Relaxed structures from a DFT study of Au on C's site in SiC (P63mc)

They can include metastable forms and reference structures, such as a clean host or a free molecule. Learned potentials proposed many of the starting structures, and made any amorphous part.

A periodic cell (AuC47Si48, charge +2, atomic moments summing to 0.5 μB), relaxed in r2SCAN:
96
Lattice="0 0 10.0772 9.2335 5.3309 0 0 10.6619 0" pbc="T T T"
Si 3.083 5.319 0.016
Si 1.536 7.962 0.001
Si 4.601 7.977 0.001
Si 3.072 10.637 0.001
Si 6.142 10.646 0.001
Si 9.227 10.639 0.003
Si 4.627 13.306 0.014
Si 7.688 13.293 0
C 7.637 7.992 1.822
C 9.218 15.913 1.822
C 1.542 2.646 1.859
C 3.074 5.309 1.897
C 6.151 5.308 1.89
C 1.53 7.962 1.886
C 4.601 7.976 1.887
C 3.065 10.637 1.893
C 6.141 10.638 1.886
C 9.227 10.631 1.895
C 4.616 13.304 1.895
C 7.687 13.29 1.886
Si 9.178 7.053 2.145
Si 1.536 4.424 2.51
Si 4.612 4.419 2.516
Si 3.069 7.085 2.515
Si 6.129 7.084 2.5
Si 1.532 9.733 2.494
Si 4.605 9.75 2.517
Si 7.676 9.756 2.496
Si 3.08 12.412 2.503
Si 6.149 12.41 2.515
Si 9.225 12.409 2.518
Si 7.677 15.061 2.499
Au 0.179 1.864 4.405
C 4.625 4.426 4.412
C 1.555 4.476 4.41
C 3.075 7.099 4.409
C 6.11 7.087 4.406
C 1.548 9.724 4.402
C 4.606 9.754 4.414
C 7.674 9.775 4.406
C 3.132 12.401 4.403
C 6.163 12.41 4.409
C 9.23 12.408 4.415
C 7.67 15.045 4.404
Si 6.151 5.308 5.048
Si 1.539 7.934 5.047
Si 4.571 7.992 5.045
Si 3.077 10.632 5.05
Si 6.119 10.666 5.046
Si 7.688 13.262 5.043
Si 3.117 5.347 5.054
Si 7.433 8.107 5.139
Si 9.228 10.645 5.051
Si 4.663 13.319 5.051
Si 9.217 15.688 5.134
Si 2.003 2.907 5.285
C 3.085 5.32 6.94
C 6.151 5.307 6.925
C 1.538 7.965 6.926
C 4.607 7.979 6.925
C 3.075 10.64 6.926
C 6.145 10.645 6.925
C 9.231 10.639 6.927
C 4.629 13.309 6.937
C 7.693 13.296 6.924
C 1.575 2.667 7.05
C 7.675 7.982 6.957
C 9.23 15.956 6.955
Si 3.13 3.563 7.621
Si 1.542 6.193 7.571
Si 4.62 6.209 7.569
Si 7.675 6.187 7.559
Si 3.069 8.862 7.566
Si 6.114 8.887 7.579
Si 9.232 8.882 7.572
Si 1.555 11.521 7.571
Si 4.613 11.535 7.569
Si 7.688 11.523 7.566
Si 6.166 14.192 7.568
Si 9.232 14.15 7.575
C 7.69 6.196 9.438
C 6.125 8.878 9.444
C 9.229 14.162 9.441
C 3.107 3.55 9.486
C 1.538 6.188 9.46
C 4.618 6.204 9.459
C 3.066 8.863 9.455
C 9.226 8.864 9.451
C 1.534 11.522 9.45
C 4.607 11.534 9.459
C 7.688 11.52 9.455
C 6.161 14.194 9.457
Si 1.555 2.653 10.032
Si 7.66 7.988 10.017
Si 9.226 15.935 10.017
Si 6.151 5.307 10.075

A periodic cell (AuC91Si92, charge -1), relaxed in r2SCAN:
184
Lattice="1.5389 7.9964 10.0772 10.7724 7.9964 0 -9.2335 10.6619 0" pbc="T T T"
Si 6.156 5.338 0.004
Si -4.617 7.996 0.005
Si -1.544 7.979 0.014
Si 1.541 7.981 0.012
Si -3.085 10.655 0.009
Si -0.005 10.651 0.008
Si 3.073 10.66 -0.001
Si -4.618 13.332 0
Si -1.539 13.325 0.004
Si 4.627 13.326 0.011
Si 3.083 15.997 0.006
C 1.612 2.703 1.76
C 9.176 10.688 1.781
C 1.535 18.595 1.784
C 0.002 5.313 1.89
C 3.094 5.336 1.876
C -4.621 7.993 1.893
C -1.543 7.982 1.897
C 1.541 7.985 1.895
C 4.623 8 1.882
C 7.701 7.997 1.888
C -6.168 10.667 1.892
C -3.086 10.652 1.894
C -0.006 10.654 1.892
C 3.069 10.657 1.886
C 6.15 10.659 1.878
C -4.603 13.329 1.883
C -1.536 13.32 1.887
C 1.54 13.323 1.887
C 4.619 13.322 1.895
C 7.693 13.32 1.887
C -3.07 15.998 1.889
C -0.002 15.985 1.88
C 3.075 15.996 1.894
Si 10.782 9.78 2.131
Si -1.54 4.412 2.508
Si 1.56 4.433 2.507
Si -3.084 7.097 2.519
Si -0.001 7.09 2.523
Si 3.09 7.108 2.519
Si 6.161 7.111 2.52
Si -4.632 9.772 2.523
Si -1.546 9.762 2.52
Si 1.532 9.765 2.519
Si 4.612 9.775 2.512
Si 7.699 9.777 2.509
Si -3.072 12.433 2.519
Si 0.002 12.434 2.518
Si 3.076 12.435 2.515
Si 6.156 12.431 2.516
Si -6.152 12.455 2.508
Si -4.608 15.105 2.517
Si -1.537 15.095 2.516
Si 1.535 15.103 2.515
Si 4.609 15.104 2.517
Si 0.008 17.765 2.513
Si 3.051 17.781 2.512
Au 1.626 20.463 4.348
C 1.61 4.552 4.401
C -0.009 7.088 4.413
C 3.099 7.141 4.409
C -4.64 9.767 4.415
C -1.551 9.759 4.41
C 1.52 9.766 4.409
C 4.581 9.782 4.404
C 7.584 9.757 4.41
C -6.037 12.444 4.404
C -3.044 12.418 4.41
C 0.009 12.429 4.41
C 3.075 12.435 4.407
C 6.144 12.439 4.411
C 9.226 12.397 4.414
C -4.596 15.109 4.41
C -1.557 15.062 4.411
C 1.532 15.091 4.411
C 4.604 15.109 4.411
C 7.685 15.093 4.413
C -0.078 17.66 4.412
C -3.088 17.763 4.414
C 3.037 17.784 4.418
Si 0.011 5.299 5.03
Si -1.544 7.982 5.032
Si 1.536 7.986 5.028
Si 4.62 8.011 5.032
Si -3.091 10.649 5.031
Si -0.013 10.652 5.03
Si 3.054 10.658 5.028
Si 6.094 10.665 5.038
Si -4.56 13.333 5.043
Si -1.532 13.302 5.033
Si 1.541 13.318 5.032
Si 4.608 13.332 5.03
Si 7.683 13.318 5.04
Si -0.031 15.926 5.046
Si -6.112 16.034 5.038
Si -3.071 15.987 5.038
Si 3.061 15.989 5.043
Si 6.144 15.991 5.037
Si -1.559 18.643 5.038
Si 4.593 18.68 5.038
Si 8.993 10.671 5.171
Si 1.413 18.42 5.182
Si 3.398 21.519 5.18
C 1.535 7.985 6.912
C -3.092 10.65 6.915
C -0.012 10.655 6.913
C 3.071 10.661 6.912
C 6.146 10.662 6.924
C -4.593 13.328 6.936
C -1.534 13.32 6.919
C 1.54 13.325 6.918
C 4.615 13.332 6.913
C 7.688 13.325 6.929
C 10.771 13.309 6.915
C -6.132 16.003 6.928
C -3.071 15.99 6.93
C -0.005 15.97 6.94
C 3.073 15.986 6.933
C 6.145 15.994 6.924
C 9.225 15.979 6.916
C -4.609 18.661 6.918
C -1.541 18.652 6.931
C 4.604 18.663 6.926
C 1.521 18.602 7.024
C -0.045 21.33 7.014
C 3.139 21.354 7.041
Si -0.008 8.873 7.533
Si 3.079 8.878 7.533
Si -1.559 11.546 7.535
Si 1.531 11.548 7.535
Si 4.617 11.556 7.535
Si -7.688 16.861 7.537
Si 7.667 11.562 7.6
Si -3.065 14.212 7.564
Si -0.002 14.198 7.563
Si 3.078 14.209 7.556
Si 6.152 14.22 7.553
Si 9.236 14.204 7.553
Si 1.533 16.842 7.608
Si -4.606 16.889 7.561
Si -1.537 16.874 7.564
Si 4.608 16.885 7.559
Si 7.69 16.875 7.55
Si -3.079 19.549 7.559
Si -0.012 19.536 7.589
Si 6.151 19.549 7.557
Si 3.072 19.552 7.572
Si 1.547 22.202 7.567
Si 4.657 22.23 7.599
C 3.082 8.881 9.416
C -1.565 11.558 9.409
C 1.538 11.55 9.417
C 4.644 11.569 9.404
C 6.159 14.223 9.446
C 9.236 14.214 9.449
C 7.696 16.88 9.445
C 10.767 16.874 9.417
C 3.081 24.848 9.414
C -3.071 14.219 9.457
C 0.001 14.202 9.456
C 3.079 14.207 9.451
C -4.61 16.887 9.457
C -1.537 16.875 9.459
C 1.536 16.854 9.489
C 4.612 16.878 9.455
C -3.079 19.548 9.455
C -0.009 19.538 9.475
C 3.073 19.542 9.465
C 6.149 19.546 9.452
C -1.547 22.223 9.478
C 1.539 22.207 9.46
C 4.647 22.224 9.487
Si 1.539 7.969 10.015
Si -0.023 10.669 10.012
Si 3.107 10.676 10.004
Si -1.541 13.319 10.074
Si 1.54 13.312 10.075
Si 4.625 13.327 10.067
Si 6.158 15.996 10.072
Si 9.239 15.993 10.07
Si -4.624 18.663 10.076
Si 7.69 18.659 10.066
Si 3.088 21.327 10.076
Si 1.543 23.983 10.069

A periodic cell (AuC91Si92, charge +1), relaxed in r2SCAN:
184
Lattice="1.5389 7.9964 10.0772 10.7724 7.9964 0 -9.2335 10.6619 0" pbc="T T T"
Si 6.154 5.341 0.011
Si -4.619 7.996 0.001
Si -1.546 7.98 0.018
Si 1.545 7.98 0.017
Si -0.003 10.649 0.019
Si -3.085 10.655 0.011
Si 3.078 10.656 0.009
Si -4.62 13.33 0.002
Si -1.542 13.326 0.016
Si 1.544 13.326 0.015
Si 4.625 13.321 0.008
Si 0.003 15.99 -0.001
Si 3.08 15.994 0.002
C 1.626 2.713 1.745
C 9.171 10.7 1.763
C 1.542 18.591 1.774
C 0.002 5.317 1.891
C 3.088 5.332 1.881
C -4.621 7.996 1.889
C -1.543 7.985 1.899
C 1.543 7.986 1.898
C 4.623 7.997 1.887
C 7.705 8.001 1.891
C -6.165 10.667 1.891
C -3.084 10.656 1.895
C -0.002 10.655 1.898
C 3.077 10.656 1.892
C 6.155 10.661 1.879
C -4.61 13.327 1.889
C -1.537 13.324 1.897
C 1.54 13.324 1.896
C 4.618 13.323 1.891
C 7.691 13.325 1.884
C -3.072 16 1.895
C 0.002 15.99 1.888
C 3.078 15.993 1.89
Si 10.8 9.798 2.009
Si -1.546 4.427 2.498
Si 1.554 4.433 2.49
Si -3.086 7.103 2.518
Si 0 7.096 2.521
Si 3.087 7.105 2.516
Si 6.163 7.113 2.521
Si -4.626 9.772 2.519
Si -1.543 9.765 2.522
Si 1.538 9.766 2.521
Si 4.618 9.772 2.513
Si 7.703 9.784 2.491
Si -3.076 12.435 2.517
Si 0.001 12.434 2.524
Si 3.079 12.434 2.52
Si 6.156 12.435 2.513
Si -6.156 12.451 2.494
Si -4.61 15.105 2.515
Si -1.536 15.103 2.518
Si 1.54 15.102 2.518
Si 4.615 15.102 2.515
Si 0.015 17.77 2.499
Si 3.063 17.773 2.504
Au 1.503 20.397 4.243
C 1.55 4.451 4.407
C -0.003 7.096 4.413
C 3.084 7.109 4.41
C -4.629 9.772 4.413
C -1.546 9.766 4.411
C 1.535 9.767 4.41
C 4.61 9.768 4.408
C 7.677 9.771 4.41
C -6.141 12.438 4.411
C -3.074 12.431 4.411
C -0.001 12.433 4.414
C 3.076 12.435 4.411
C 6.149 12.437 4.41
C 9.221 12.441 4.415
C -4.607 15.103 4.411
C -1.543 15.096 4.413
C 1.538 15.095 4.414
C 4.617 15.099 4.41
C 7.686 15.106 4.412
C -0.009 17.748 4.418
C -3.07 17.77 4.416
C 3.076 17.756 4.421
Si -0.004 5.327 5.043
Si -1.543 7.991 5.035
Si 1.537 7.992 5.031
Si 4.623 7.995 5.035
Si -3.084 10.652 5.034
Si -0.006 10.655 5.03
Si 3.071 10.658 5.03
Si 6.123 10.668 5.039
Si -4.583 13.334 5.045
Si -1.536 13.32 5.034
Si 1.537 13.317 5.036
Si 4.61 13.325 5.033
Si 7.665 13.345 5.045
Si -6.126 16.01 5.039
Si -3.072 15.993 5.041
Si -0.006 15.953 5.05
Si 3.081 15.957 5.049
Si 6.149 15.994 5.039
Si -1.541 18.654 5.05
Si 4.615 18.654 5.051
Si 8.993 10.788 5.23
Si 1.53 18.372 5.249
Si 3.293 21.445 5.181
C 1.538 7.986 6.913
C -3.089 10.654 6.915
C -0.008 10.658 6.912
C 3.078 10.661 6.912
C 6.156 10.658 6.922
C -4.613 13.325 6.932
C -1.541 13.327 6.916
C 1.539 13.327 6.92
C 4.618 13.331 6.915
C 7.688 13.327 6.933
C 10.767 13.315 6.922
C -6.146 15.988 6.922
C -3.074 15.991 6.929
C -0.001 15.981 6.939
C 3.078 15.982 6.938
C 6.149 15.994 6.926
C 9.226 15.983 6.917
C -4.609 18.654 6.917
C -1.534 18.656 6.934
C 4.609 18.658 6.934
C -0.039 21.342 7.038
C 3.101 21.333 7
C 1.537 18.602 7.052
Si -0.007 8.877 7.532
Si 3.082 8.879 7.53
Si 1.534 11.55 7.531
Si -1.556 11.551 7.53
Si 4.623 11.556 7.531
Si -7.693 16.867 7.538
Si 7.656 11.571 7.618
Si -3.073 14.214 7.561
Si -0.003 14.201 7.56
Si 3.08 14.204 7.56
Si 6.151 14.222 7.559
Si 9.231 14.214 7.561
Si 1.538 16.826 7.628
Si -4.61 16.883 7.559
Si -1.539 16.874 7.568
Si 4.615 16.877 7.567
Si 7.692 16.878 7.554
Si -3.079 19.545 7.561
Si -0.014 19.535 7.605
Si 3.087 19.534 7.6
Si 6.155 19.542 7.562
Si 1.537 22.222 7.595
Si 4.649 22.225 7.603
C 3.084 8.881 9.414
C -1.569 11.564 9.403
C 1.539 11.555 9.413
C 4.649 11.569 9.399
C 7.696 16.881 9.449
C 10.767 16.876 9.416
C 3.08 24.845 9.411
C -3.079 14.218 9.452
C -0.001 14.206 9.454
C 3.08 14.207 9.454
C 6.159 14.222 9.451
C 9.236 14.213 9.454
C -4.617 16.883 9.453
C -1.537 16.876 9.46
C 1.538 16.853 9.498
C 4.614 16.878 9.459
C -3.078 19.548 9.455
C -0.005 19.54 9.481
C 3.076 19.543 9.477
C 6.149 19.543 9.453
C -1.548 22.223 9.488
C 1.54 22.207 9.472
C 4.63 22.213 9.478
Si 1.539 7.965 9.995
Si -0.03 10.677 9.988
Si 3.115 10.682 9.98
Si -1.545 13.324 10.068
Si 1.54 13.317 10.07
Si 4.626 13.327 10.066
Si 6.159 15.994 10.076
Si 9.238 15.994 10.068
Si -4.622 18.661 10.069
Si 7.692 18.659 10.064

A periodic cell (AuC91Si92, charge +3), relaxed in r2SCAN:
184
Lattice="1.5389 7.9964 10.0772 10.7724 7.9964 0 -9.2335 10.6619 0" pbc="T T T"
Si 6.154 5.341 0.005
Si -4.617 7.996 -0.001
Si -1.546 7.99 0.008
Si 1.544 7.99 0.008
Si -3.081 10.657 0.003
Si -0.003 10.658 0.007
Si 3.077 10.659 0.002
Si -4.617 13.325 0.001
Si -1.539 13.325 0.005
Si 1.539 13.324 0.005
Si 4.624 13.321 0.005
Si 3.082 15.992 0.001
C 1.566 2.68 1.842
C 9.203 10.678 1.841
C 1.538 18.625 1.842
C -0.001 5.328 1.893
C 3.083 5.332 1.883
C -4.62 7.996 1.886
C -1.541 7.992 1.891
C 1.54 7.993 1.891
C 4.618 7.998 1.884
C 7.695 7.996 1.89
C -6.158 10.662 1.892
C -3.08 10.66 1.887
C -0.003 10.661 1.887
C 3.074 10.661 1.886
C 6.151 10.664 1.881
C -4.614 13.329 1.888
C -1.538 13.325 1.886
C 1.539 13.324 1.887
C 4.616 13.324 1.888
C 7.688 13.328 1.883
C -3.076 15.995 1.89
C 0.001 15.986 1.883
C 3.076 15.988 1.886
Si 10.77 9.773 2.103
Si -1.55 4.459 2.495
Si 1.547 4.459 2.496
Si -3.083 7.112 2.513
Si -0.001 7.112 2.517
Si 3.082 7.112 2.512
Si 6.15 7.108 2.517
Si -4.614 9.769 2.517
Si -1.54 9.771 2.516
Si 1.536 9.773 2.515
Si 4.609 9.773 2.51
Si 7.674 9.771 2.494
Si -6.138 12.436 2.499
Si -3.072 12.434 2.513
Si 0.001 12.435 2.518
Si 3.077 12.435 2.517
Si 6.151 12.439 2.513
Si -4.612 15.107 2.514
Si -1.542 15.098 2.513
Si 1.539 15.095 2.515
Si 4.62 15.098 2.513
Si -0.012 17.753 2.497
Si 3.088 17.754 2.499
C 1.559 4.483 4.405
C -0.001 7.109 4.41
C 3.083 7.125 4.406
C -4.617 9.774 4.41
C -1.541 9.772 4.408
C 1.532 9.772 4.407
C 4.597 9.771 4.406
C 7.648 9.769 4.403
C -6.111 12.435 4.408
C -3.062 12.43 4.407
C 0.002 12.434 4.411
C 3.076 12.435 4.411
C 6.148 12.441 4.411
C 9.212 12.48 4.404
C -4.608 15.108 4.411
C -1.55 15.089 4.408
C 1.538 15.092 4.413
C 4.627 15.092 4.408
C 7.689 15.121 4.407
C -0.027 17.73 4.406
C 3.103 17.731 4.407
C -3.08 17.77 4.412
Au 1.54 20.434 4.422
Si -1.54 8.003 5.035
Si 1.537 8.004 5.033
Si 4.618 8.003 5.037
Si -3.074 10.654 5.037
Si -0.003 10.658 5.032
Si 3.062 10.662 5.033
Si 6.091 10.675 5.043
Si -4.551 13.34 5.047
Si -1.529 13.315 5.038
Si 1.538 13.311 5.037
Si 4.607 13.321 5.039
Si 7.647 13.376 5.046
Si -0.019 15.926 5.048
Si 3.095 15.927 5.048
Si -6.11 16.041 5.044
Si -3.072 15.995 5.042
Si 6.152 15.998 5.041
Si -0.002 5.355 5.05
Si -1.56 18.646 5.053
Si 4.637 18.646 5.055
Si 8.887 10.861 5.179
Si -7.352 13.526 5.181
Si 1.538 18.258 5.182
C 1.538 7.995 6.919
C -3.081 10.659 6.921
C -0.004 10.661 6.919
C 3.075 10.662 6.92
C 6.149 10.663 6.926
C -4.608 13.328 6.93
C -1.538 13.325 6.923
C 1.539 13.326 6.924
C 4.617 13.328 6.924
C 7.688 13.334 6.929
C 10.77 13.329 6.923
C -6.147 15.998 6.927
C -3.076 15.992 6.927
C -0.003 15.982 6.932
C 3.079 15.983 6.932
C 6.154 15.995 6.925
C 9.229 15.992 6.92
C -4.614 18.66 6.921
C -1.542 18.656 6.927
C 4.617 18.655 6.928
C 1.537 18.635 6.971
C -0.02 21.334 6.969
C 3.096 21.334 6.97
Si -0.006 8.884 7.538
Si 3.079 8.885 7.539
Si -1.545 11.55 7.542
Si 1.534 11.55 7.539
Si 4.609 11.555 7.547
Si -7.692 16.884 7.546
Si 7.648 11.578 7.602
Si -3.067 14.217 7.562
Si -0.001 14.201 7.562
Si 3.078 14.203 7.563
Si 6.147 14.225 7.562
Si 9.228 14.225 7.56
Si 1.538 16.825 7.605
Si -4.607 16.889 7.562
Si -1.543 16.874 7.565
Si 4.621 16.874 7.565
Si 7.693 16.882 7.556
Si -3.085 19.546 7.562
Si -0.024 19.533 7.577
Si 3.099 19.532 7.577
Si 6.163 19.543 7.561
Si 1.538 22.237 7.574
Si 4.664 22.237 7.601
C 3.081 8.883 9.435
C -1.556 11.559 9.435
C 1.538 11.554 9.435
C 4.63 11.559 9.437
C 10.768 16.879 9.434
C 6.151 19.546 9.449
C 3.078 24.86 9.435
C -3.08 14.217 9.452
C -0.001 14.212 9.454
C 3.078 14.212 9.455
C 6.157 14.219 9.452
C 9.235 14.216 9.451
C -4.617 16.883 9.453
C -1.539 16.879 9.453
C 1.538 16.871 9.473
C 4.615 16.88 9.454
C 7.695 16.882 9.45
C -3.078 19.548 9.453
C -0.003 19.545 9.454
C 3.075 19.544 9.454
C -1.543 22.218 9.472
C 1.538 22.209 9.452
C 4.623 22.212 9.47
Si 1.537 7.974 10.003
Si -0.022 10.674 10.002
Si 3.096 10.673 10.003
Si -1.545 13.332 10.07
Si 1.538 13.33 10.072
Si 4.622 13.333 10.071
Si 6.156 15.995 10.074
Si 9.229 15.992 10.068
Si -4.614 18.657 10.07
Si 7.687 18.658 10.068
Si 1.535 23.984 10.073

A periodic cell (AuC91Si92, atomic moments summing to 0.5 μB), relaxed in r2SCAN:
184
Lattice="1.5389 7.9964 10.0772 10.7724 7.9964 0 -9.2335 10.6619 0" pbc="T T T"
Si 6.156 5.34 0.007
Si -4.618 7.997 0.002
Si -1.545 7.98 0.016
Si 1.543 7.981 0.014
Si -3.085 10.659 0.013
Si -0.004 10.651 0.013
Si 3.074 10.66 0.004
Si -4.621 13.333 0.001
Si -1.543 13.327 0.011
Si 1.543 13.327 0.006
Si 4.624 13.327 0.009
Si 3.082 15.997 0.001
C 1.626 2.711 1.745
C 9.174 10.693 1.769
C 1.539 18.59 1.774
C 0.003 5.313 1.888
C 3.094 5.335 1.875
C -4.623 7.995 1.889
C -1.545 7.984 1.897
C 1.542 7.985 1.896
C 4.625 7.999 1.885
C 7.706 8 1.887
C -6.168 10.668 1.891
C -3.087 10.655 1.896
C -0.005 10.653 1.895
C 3.073 10.659 1.888
C 6.152 10.663 1.879
C -4.605 13.329 1.885
C -1.536 13.324 1.893
C 1.539 13.325 1.891
C 4.618 13.323 1.893
C 7.691 13.323 1.883
C -3.069 16 1.891
C 0.002 15.988 1.881
C 3.075 15.994 1.889
Si 10.798 9.789 2.051
Si -1.544 4.419 2.5
Si 1.56 4.434 2.495
Si -3.087 7.1 2.517
Si -0.002 7.092 2.518
Si 3.089 7.107 2.514
Si 6.165 7.112 2.518
Si -4.631 9.773 2.521
Si -1.547 9.763 2.52
Si 1.536 9.765 2.517
Si 4.614 9.775 2.511
Si 7.7 9.781 2.502
Si -3.074 12.436 2.518
Si 0.001 12.434 2.517
Si 3.076 12.436 2.516
Si 6.155 12.435 2.515
Si -6.15 12.455 2.5
Si -4.606 15.106 2.513
Si -1.535 15.101 2.516
Si 1.538 15.103 2.516
Si 4.61 15.104 2.515
Si 0.012 17.766 2.508
Si 3.057 17.775 2.509
Au 1.554 20.429 4.28
C 1.587 4.504 4.404
C -0.007 7.091 4.409
C 3.094 7.127 4.405
C -4.638 9.771 4.413
C -1.55 9.762 4.41
C 1.526 9.764 4.406
C 4.591 9.776 4.404
C 7.621 9.765 4.411
C -6.085 12.447 4.41
C -3.054 12.425 4.411
C 0.005 12.429 4.409
C 3.073 12.434 4.407
C 6.146 12.438 4.411
C 9.223 12.417 4.413
C -4.6 15.108 4.408
C -1.552 15.076 4.41
C 1.532 15.095 4.413
C 4.609 15.104 4.409
C 7.683 15.1 4.411
C -0.05 17.697 4.418
C -3.081 17.769 4.412
C 3.053 17.774 4.421
Si 0.004 5.313 5.033
Si -1.545 7.986 5.028
Si 1.537 7.987 5.023
Si 4.621 8.005 5.029
Si -3.089 10.652 5.028
Si -0.009 10.652 5.026
Si 3.059 10.658 5.024
Si 6.104 10.664 5.036
Si -4.565 13.335 5.04
Si -1.532 13.311 5.03
Si 1.538 13.318 5.031
Si 4.607 13.328 5.028
Si 7.675 13.332 5.042
Si -0.025 15.939 5.047
Si -6.116 16.027 5.034
Si -3.07 15.992 5.035
Si 3.07 15.975 5.045
Si 6.144 15.994 5.037
Si -1.554 18.648 5.044
Si 4.603 18.67 5.044
Si 8.987 10.727 5.206
Si 1.464 18.396 5.216
Si 3.339 21.48 5.174
C 1.538 7.986 6.906
C -3.087 10.655 6.91
C -0.009 10.658 6.908
C 3.076 10.661 6.907
C 6.151 10.661 6.92
C -4.602 13.328 6.932
C -1.538 13.325 6.914
C 1.537 13.324 6.915
C 4.616 13.333 6.91
C 7.688 13.326 6.932
C 10.769 13.314 6.916
C -6.139 15.992 6.921
C -3.073 15.993 6.926
C -0.004 15.976 6.94
C 3.073 15.984 6.936
C 6.151 15.994 6.924
C 9.228 15.986 6.911
C -4.612 18.658 6.913
C -1.542 18.655 6.934
C 4.61 18.658 6.932
C 1.527 18.603 7.04
C -0.046 21.335 7.031
C 3.12 21.344 7.016
Si -0.005 8.877 7.532
Si 3.08 8.879 7.533
Si 1.535 11.548 7.533
Si -1.554 11.55 7.531
Si 4.621 11.559 7.53
Si -7.69 16.865 7.534
Si 7.66 11.567 7.612
Si -3.067 14.216 7.56
Si -0.003 14.199 7.561
Si 3.076 14.204 7.556
Si 6.151 14.221 7.556
Si 9.233 14.214 7.552
Si 1.534 16.835 7.621
Si -4.611 16.887 7.557
Si -1.539 16.874 7.568
Si 4.613 16.877 7.562
Si 7.694 16.879 7.55
Si -3.085 19.548 7.56
Si -0.016 19.534 7.6
Si 3.08 19.542 7.581
Si 6.157 19.546 7.559
Si 1.54 22.213 7.578
Si 4.652 22.226 7.604
C 3.084 8.88 9.414
C -1.569 11.56 9.403
C 1.537 11.551 9.414
C 4.646 11.569 9.395
C 6.16 14.224 9.448
C 9.236 14.213 9.447
C 7.694 16.881 9.445
C 10.766 16.873 9.414
C 3.08 24.844 9.407
C -3.076 14.219 9.453
C -0.001 14.205 9.454
C 3.079 14.208 9.451
C -4.613 16.886 9.451
C -1.537 16.879 9.461
C 1.536 16.854 9.495
C 4.612 16.88 9.456
C -3.078 19.55 9.454
C -0.007 19.54 9.48
C 3.074 19.543 9.466
C 6.147 19.548 9.452
C -1.55 22.224 9.483
C 1.538 22.205 9.462
C 4.635 22.218 9.483
Si 1.539 7.965 10
Si -0.028 10.672 9.995
Si 3.112 10.679 9.986
Si -1.543 13.319 10.069
Si 1.539 13.313 10.069
Si 4.626 13.326 10.063
Si 6.158 15.996 10.075
Si 9.238 15.993 10.065
Si -4.622 18.664 10.071
Si 7.69 18.659 10.065
Si 1.542 23.984 10.07
